Relaxed surfaces of V2SiO4 (Fd-3m)

Miller indices refer to the conventional cell with roughly a = 8.3 Å. A slab's termination, or an adsorbate's site, needn't be the most stable one. Unless it was free, the lattice is the bulk crystal's, which may come from another functional.

A (100) slab (32 O, 8 Si and 16 V atoms), relaxed in r2SCAN with the first 23 atoms held:
56
Lattice="5.7985 0 0 0 5.7985 0 0 0 30.0443" pbc="T T F"
O 3.011 0.012 12.345
O 5.687 5.787 12.345
V 1.403 1.45 12.417
V 1.497 4.349 12.417
O 3.011 2.887 12.49
O 5.687 2.911 12.49
Si 4.349 2.899 13.445
O 4.337 1.561 14.4
O 4.361 4.237 14.4
V 0 0.047 14.472
O 1.461 1.561 14.545
O 1.438 4.237 14.545
V 2.899 5.751 14.472
Si 1.45 2.899 15.5
V 4.396 1.45 16.527
O 0.111 2.911 16.455
O 2.788 2.887 16.455
V 4.302 4.349 16.527
O 2.788 0.012 16.599
O 0.111 5.787 16.599
Si 1.45 0 17.555
O 1.461 1.338 18.51
O 1.438 4.46 18.51
Si 1.45 2.898 7.259
O 0.094 2.914 8.242
O 2.806 2.885 8.242
O 2.798 0.009 8.41
V 4.373 1.363 8.36
V 4.326 4.437 8.36
O 0.102 5.791 8.41
Si 1.45 0.001 9.323
O 1.462 1.346 10.3
O 1.437 4.454 10.3
O 4.338 1.342 10.437
V 0.003 2.854 10.36
V 2.895 2.945 10.361
O 4.359 4.457 10.437
Si 4.349 0 11.393
O 4.339 1.341 18.649
V 0.004 2.858 18.611
V 2.895 2.941 18.612
O 4.359 4.457 18.65
Si 4.349 0 19.605
O 2.993 0 20.538
O 5.705 0 20.538
V 1.401 1.507 20.638
V 1.499 4.292 20.638
O 3.022 2.874 20.725
O 5.677 2.924 20.725
Si 4.349 2.899 21.748
V 2.889 0.002 22.601
O 1.49 1.275 22.567
O 4.365 1.502 22.597
O 4.333 4.296 22.597
O 1.408 4.523 22.568
V 0.01 5.796 22.601

A (100) slab (32 O, 8 Si and 16 V atoms), relaxed in r2SCAN:
56
Lattice="5.7985 0 0 0 5.7985 0 0 0 30.9996" pbc="T T F"
O 0.159 0.862 7.368
O 2.741 0.865 7.455
V 4.359 1.73 7.546
Si 1.421 0.836 8.358
O 1.397 2.2 9.341
O 1.373 5.229 9.283
V 5.659 3.721 9.391
V 2.935 3.755 9.416
O 4.294 2.117 9.543
O 4.303 5.25 9.577
Si 4.289 0.767 10.499
O 2.93 0.809 11.429
O 5.643 0.784 11.434
V 1.42 5.125 11.436
V 1.343 2.251 11.457
O 2.94 3.675 11.528
O 5.61 3.689 11.5
Si 4.282 3.693 12.483
O 4.281 2.362 13.447
O 4.304 5.029 13.437
V 2.844 0.752 13.537
V 5.744 0.846 13.533
O 1.404 2.358 13.593
O 1.381 5.036 13.577
Si 1.393 3.701 14.54
O 0.054 3.715 15.495
O 2.73 3.691 15.495
V 4.341 2.253 15.581
V 4.243 5.152 15.574
O 0.055 0.791 15.66
O 2.731 0.816 15.661
Si 1.393 0.801 16.615
O 1.405 2.136 17.578
V 2.84 3.745 17.622
V 5.74 3.651 17.619
O 1.381 5.257 17.562
O 4.28 2.13 17.718
O 4.303 5.261 17.708
Si 4.302 0.793 18.672
O 5.643 0.776 19.627
O 2.973 0.79 19.655
V 1.365 2.225 19.719
O 2.941 3.683 19.721
O 5.654 3.708 19.727
V 1.442 5.15 19.698
Si 4.294 3.666 20.656
O 4.281 2.35 21.578
O 4.289 5.015 21.612
V 5.648 0.855 21.739
V 2.924 0.821 21.764
O 1.388 5.099 21.814
O 1.412 2.329 21.873
Si 1.364 3.734 22.797
V 4.226 4.628 23.609
O 0.045 3.763 23.701
O 2.627 3.761 23.787

A (111) slab (48 O, 12 Si and 24 V atoms), relaxed in r2SCAN:
84
Lattice="5.7985 0 0 0 10.0592 0 0 0 28.7746" pbc="T T F"
V 0.725 3.422 7.615
V 2.241 5.906 7.612
V 4.673 9.457 7.578
O 4.963 2.632 8.43
O 2.275 2.658 8.403
O 3.675 4.92 8.393
O 5.215 7.726 8.406
O 0.611 9.919 8.425
O 2.095 7.638 8.458
O 3.455 0.144 8.707
O 0.808 5.079 8.658
Si 3.623 3.38 8.991
Si 0.78 8.411 9.044
V 0.713 1.639 9.54
V 3.705 6.766 9.533
Si 3.613 0.066 10.295
Si 0.791 5.075 10.296
O 3.619 3.398 10.641
O 0.759 8.422 10.689
O 2.262 0.841 10.843
O 4.987 0.829 10.821
O 0.756 3.504 10.783
O 2.146 5.865 10.8
O 5.233 5.872 10.773
O 3.668 8.542 10.788
V 0.768 0.036 12.039
V 5.069 2.604 11.971
V 3.713 5.066 12.006
V 2.207 7.624 11.987
V 2.193 2.546 12.053
V 5.094 7.566 12.053
O 2.089 4.323 13.228
O 0.759 6.639 13.25
O 4.965 9.329 13.248
O 3.648 1.604 13.257
O 0.721 1.731 13.326
O 5.215 4.3 13.257
O 3.644 6.742 13.331
O 2.297 9.325 13.263
Si 3.632 0.055 13.805
Si 0.752 5.089 13.801
V 3.596 3.413 14.384
V 0.692 8.437 14.388
Si 0.738 1.74 14.971
Si 3.649 6.758 14.976
O 3.616 0.063 15.449
O 0.741 5.104 15.444
O 0.745 0.187 15.516
O 2.074 2.518 15.532
O 5.2 2.525 15.515
O 3.654 5.21 15.526
O 2.311 7.549 15.512
O 4.982 7.534 15.546
V 3.683 1.753 16.748
V 2.192 4.285 16.734
V 5.084 9.313 16.717
V 5.097 4.223 16.797
V 0.806 6.779 16.762
V 2.168 9.247 16.791
O 2.106 0.953 17.949
O 5.185 0.945 17.967
O 0.757 3.297 17.99
O 2.325 5.994 18.002
O 5.034 5.994 17.966
O 3.647 8.358 17.993
O 3.634 3.422 18.065
O 0.707 8.446 18.115
Si 0.742 1.732 18.508
Si 3.685 6.777 18.487
V 3.647 0.126 19.207
V 0.806 5.051 19.256
Si 3.596 3.491 19.731
Si 0.656 8.442 19.753
O 0.706 1.642 20.11
O 3.734 6.823 20.12
O 3.664 1.911 20.25
O 2.285 4.172 20.311
O 4.962 4.207 20.282
O 1.99 9.276 20.312
O 0.781 6.942 20.387
O 5.146 9.195 20.354
V 2.187 1.12 21.041
V 5.133 5.902 21.136
V 3.555 8.475 21.203

A (311) slab (80 O, 20 Si and 40 V atoms, net moment 0.6 μB), relaxed in r2SCAN with the first 50 atoms held:
140
Lattice="10.0592 0 0 -3.3742 11.1097 0 0 0 26.9252" pbc="T T F"
Si 0.84 4.791 11.339
Si -0.848 10.346 11.339
O 5.09 1.407 11.58
O -0.712 4.322 11.612
O 4.199 4.405 11.589
O 3.403 6.961 11.58
O -2.4 9.877 11.612
O 2.512 9.96 11.589
O 0.074 1.539 11.76
O -1.613 7.094 11.76
V 5.873 3.251 12.226
V 4.186 8.806 12.226
O 1.627 5.028 12.763
O -0.06 10.583 12.763
O 2.4 2.217 12.9
O 0.712 7.772 12.9
O 7.547 2.158 12.964
O 6.643 5.128 12.963
O 5.86 7.713 12.964
O 4.956 10.683 12.963
Si 0.848 1.76 13.194
Si -0.84 7.315 13.194
V 4.202 1.279 13.543
V 3.331 3.999 13.523
V 8.415 4.065 13.483
V 2.515 6.834 13.543
V 1.644 9.554 13.523
V 6.728 9.62 13.483
Si 7.556 0.749 13.812
Si 5.869 6.304 13.812
O 6.004 0.28 14.085
O 0.857 0.364 14.062
O 0.06 2.92 14.053
O 4.317 5.835 14.085
O -0.83 5.918 14.062
O -1.627 8.475 14.053
O 5.103 3.053 14.233
O 3.416 8.607 14.233
V 0.844 4.764 14.699
V -0.844 10.319 14.699
O 8.344 0.986 15.236
O 6.657 6.541 15.236
O 3.3 1.086 15.436
O 2.518 3.671 15.437
O 7.429 3.73 15.373
O 1.613 6.641 15.436
O 0.83 9.226 15.437
O 5.742 9.285 15.373
Si 5.877 3.273 15.667
Si 4.19 8.828 15.667
V 5.868 0.147 7.573
O 1.891 2.013 8.024
O 6.576 2.017 8.017
O 5.896 4.664 8
O 0.349 7.66 7.992
O 4.97 7.672 7.994
O 4.138 10.247 7.982
O 0.74 4.791 8.116
O -1.03 10.274 8.106
Si -0.832 4.334 8.252
Si -2.568 9.782 8.262
V 6.376 6.469 8.462
V 3.292 0.917 8.559
V 8.317 1.03 8.563
V 2.482 3.781 8.646
V 0.749 9.418 8.553
V 1.625 6.482 8.66
Si 5.867 3.277 8.801
Si 4.194 8.816 8.803
O 4.3 2.788 9.099
O -0.86 2.875 9.096
O 8.357 5.526 9.061
O 7.492 8.301 9.087
O 2.615 8.363 9.11
O 6.673 10.999 9.099
O 3.309 5.568 9.339
O 1.672 11.108 9.371
V 0.824 1.733 9.737
V -0.814 7.314 9.725
O 6.648 3.491 10.281
O 4.95 9.077 10.282
O 7.423 0.698 10.423
O 5.715 6.248 10.397
O 2.532 0.655 10.49
O 1.61 3.601 10.509
O 0.837 6.217 10.515
O -0.041 9.185 10.493
Si 4.146 5.788 10.698
Si 5.878 0.247 10.754
V 8.355 2.488 11.034
V 3.397 2.556 10.999
V 7.523 5.324 11.039
V 6.651 8.027 11.029
V 1.724 8.113 11.009
V 5.846 10.864 11.058
V 5.063 0.025 15.945
V 3.375 5.57 15.943
V -0.821 2.797 16.039
V 8.368 5.504 16.023
V -2.514 8.351 16.028
V 6.689 11.064 16.029
Si 2.537 2.266 16.297
Si 0.831 7.815 16.257
O 5.899 1.869 16.525
O 5.079 4.433 16.518
O 4.168 7.427 16.526
O 3.389 9.987 16.519
O 0.976 1.791 16.563
O -0.714 7.343 16.564
O 0.095 4.59 16.699
O -1.579 10.116 16.698
V 7.617 0.733 17.211
V 5.847 6.287 17.193
O 3.374 2.518 17.659
O 1.657 8.067 17.66
O 2.461 5.239 17.878
O 0.772 10.824 17.88
O 8.38 2.566 17.972
O 7.543 5.202 17.958
O 6.685 8.111 17.957
O 5.903 10.766 17.969
Si 0.882 4.743 18.168
Si -0.828 10.39 18.168
V 5.012 1.564 18.367
V 4.25 4.199 18.399
V -1.572 7.079 18.423
V 3.376 7.073 18.434
V 0.276 1.572 18.486
V 2.586 9.832 18.459
Si 7.521 3.74 18.808
Si 5.849 9.312 18.803
O 6.506 0.452 18.912
O 4.799 5.978 18.949
O 4.284 8.842 18.919
O 1.779 0.414 18.975
O 5.941 3.273 18.951
O 0.851 3.372 18.972
O 0.162 5.983 18.989
O -0.74 8.952 18.979
V 0.747 7.777 19.418

A (310) slab (64 O, 16 Si and 32 V atoms, net moment 1 μB), relaxed in r2SCAN with the first 42 atoms held:
112
Lattice="8.2198 0 0 0 12.9659 0 0 0 24.4498" pbc="T T F"
O 6.237 3.829 10.488
O 1.983 10.334 10.477
Si 5.137 0.648 10.582
V 4.11 3.932 10.561
Si 3.082 7.131 10.582
V 4.11 10.331 10.603
O 1.983 3.929 10.687
O 6.237 10.433 10.676
V 6.165 5.814 11.188
O 4.038 5.94 11.191
O 4.182 12.412 11.17
O 0.072 5.74 11.291
O 8.148 12.213 11.269
V 2.055 12.339 11.272
O 6.093 1.257 11.774
O 2.127 7.719 11.784
V 0 1.254 11.9
Si 1.027 4.538 11.878
V 0 7.822 11.857
Si 7.192 11.021 11.878
O 2.127 1.357 11.973
O 6.093 7.819 11.983
O 0.072 3.336 12.466
V 2.055 9.703 12.485
O 8.148 9.829 12.488
O 4.038 3.137 12.566
V 6.165 3.263 12.569
O 4.182 9.63 12.587
O 1.983 5.147 13.07
O 6.237 11.609 13.081
Si 3.082 1.945 13.175
V 4.11 5.144 13.196
Si 5.137 8.428 13.175
V 4.11 11.711 13.154
O 6.237 5.247 13.269
O 1.983 11.709 13.28
V 6.165 0.627 13.781
O 4.038 0.753 13.784
O 4.182 7.226 13.763
O 0.072 0.554 13.884
O 8.148 7.026 13.863
V 2.055 7.152 13.866
O 7.102 12.406 7.237
O 1.142 5.837 7.263
O 4.168 7.146 7.404
O 4.058 0.608 7.493
V 5.941 0.756 7.522
V 2.242 7.247 7.529
Si 3.002 12.245 7.823
Si 5.123 5.899 7.931
V 4.097 2.62 8.112
O 6.245 2.566 8.121
O 2.156 2.818 8.134
O 1.963 9.072 8.113
V 4.062 9.18 8.051
O 5.989 9.277 8.138
O 4.099 4.706 8.538
V 1.869 4.594 8.56
O 4.17 11.149 8.638
V 6.317 11.085 8.557
O 8.13 4.338 8.817
O 0.044 10.842 8.81
O 6.127 6.452 9.15
V 8.182 12.823 9.13
V 0.044 6.297 9.244
O 2.062 12.897 9.202
Si 7.196 3.153 9.313
Si 1.017 9.676 9.297
O 6.096 0.042 9.414
O 2.131 6.52 9.417
O 0.085 8.417 9.847
V 2.035 1.885 9.891
O 8.144 1.907 9.878
O 4.175 1.863 10.028
O 4.028 8.323 9.97
V 6.18 8.439 9.952
O 6.136 9.043 14.336
O 2.086 2.508 14.359
V 8.16 2.633 14.439
Si 7.132 5.892 14.475
V 0.061 9.001 14.51
O 2.169 9.137 14.548
Si 1.054 12.34 14.465
O 6.035 2.629 14.57
O 8.086 4.657 15.048
O 0.108 11.112 15.02
V 1.985 4.467 15.131
O 4.113 4.442 15.221
O 4.073 10.976 15.21
V 6.212 11.019 15.192
O 1.98 0.012 15.645
O 6.196 6.514 15.626
V 4.022 0.03 15.738
V 4.158 6.562 15.715
O 6.142 0.073 15.832
Si 5.084 3.218 15.828
Si 3.099 9.732 15.822
O 2.041 6.454 15.863
V 2.099 1.966 16.338
O 4.071 2.011 16.32
V 6.246 8.502 16.311
O 4.129 8.564 16.311
O 8.168 1.815 16.43
O 0.078 8.108 16.4
V 7.972 3.871 16.908
O 2.091 10.322 16.932
Si 7.299 0.464 17.023
O 1.749 3.664 16.992
O 6.034 3.752 16.993
Si 0.824 6.781 16.974
V 0.244 10.927 17.019
O 6.739 10.231 17.062
